Relaxed surfaces of TbCu4Ag (F-43m)

Miller indices refer to the conventional cell with roughly a = 7.1 Å. A slab's termination, or an adsorbate's site, needn't be the most stable one. Unless it was free, the lattice is the bulk crystal's, which may come from another functional.

A (111) slab (2 Ag, 8 Cu and 2 Tb atoms), relaxed in RPBE with the first 6 atoms held:
12
Lattice="5.1327 0 0 -2.5664 4.4451 0 0 0 22.1858" pbc="T T F"
Cu 0 1.458 6.54
Cu -1.304 3.716 6.54
Cu 1.304 3.716 6.54
Ag 2.566 1.482 8.007
Cu 0 2.963 8.518
Tb 0 0 9.055
Cu 2.566 0.002 10.637
Cu 1.285 2.222 10.637
Cu 3.848 2.222 10.637
Ag 0 0 12.161
Cu 2.566 1.482 12.671
Tb 0 2.963 13.152

A (111) slab (2 Ag, 8 Cu and 2 Tb atoms), relaxed in RPBE with the first 6 atoms held:
12
Lattice="5.1327 0 0 -2.5664 4.4451 0 0 0 22.1858" pbc="T T F"
Tb 0 2.963 6.541
Cu 2.566 1.482 7.012
Ag 0 0 7.525
Cu 2.566 0.012 9.055
Cu 1.294 2.216 9.055
Cu 3.839 2.216 9.055
Tb 0 0 10.628
Cu 0 2.963 11.151
Ag 2.566 1.482 11.883
Cu 0 1.461 13.151
Cu -1.301 3.715 13.151
Cu 1.301 3.715 13.151

A (111) slab with S added as an adsorbate (2 Ag, 8 Cu, 1 S and 2 Tb atoms), relaxed in RPBE with the first 6 atoms held:
13
Lattice="5.1327 0 0 -2.5664 4.4451 0 0 0 22.1858" pbc="T T F"
Cu 0 1.458 6.54
Cu -1.304 3.716 6.54
Cu 1.304 3.716 6.54
Ag 2.566 1.482 8.007
Cu 0 2.963 8.518
Tb 0 0 9.055
Cu 2.578 0 10.619
Cu 1.29 2.233 10.619
Cu -1.264 2.233 10.703
Ag 2.522 4.419 12.091
Cu 2.599 1.501 12.653
Tb -0.014 2.955 13.351
S 1.324 0.765 14.386

A (111) slab with S added as an adsorbate (2 Ag, 8 Cu, 1 S and 2 Tb atoms), relaxed in RPBE with the first 6 atoms held:
13
Lattice="5.1327 0 0 -2.5664 4.4451 0 0 0 22.1858" pbc="T T F"
Cu 0 1.458 6.54
Cu -1.304 3.716 6.54
Cu 1.304 3.716 6.54
Ag 2.566 1.482 8.007
Cu 0 2.963 8.518
Tb 0 0 9.055
Cu -1.274 2.246 10.669
Cu 1.269 2.231 10.657
Cu -0.016 4.425 10.669
Ag 5.09 0.025 12.026
Cu 2.6 1.462 12.62
Tb -0.017 2.973 13.569
S 2.108 1.746 14.748
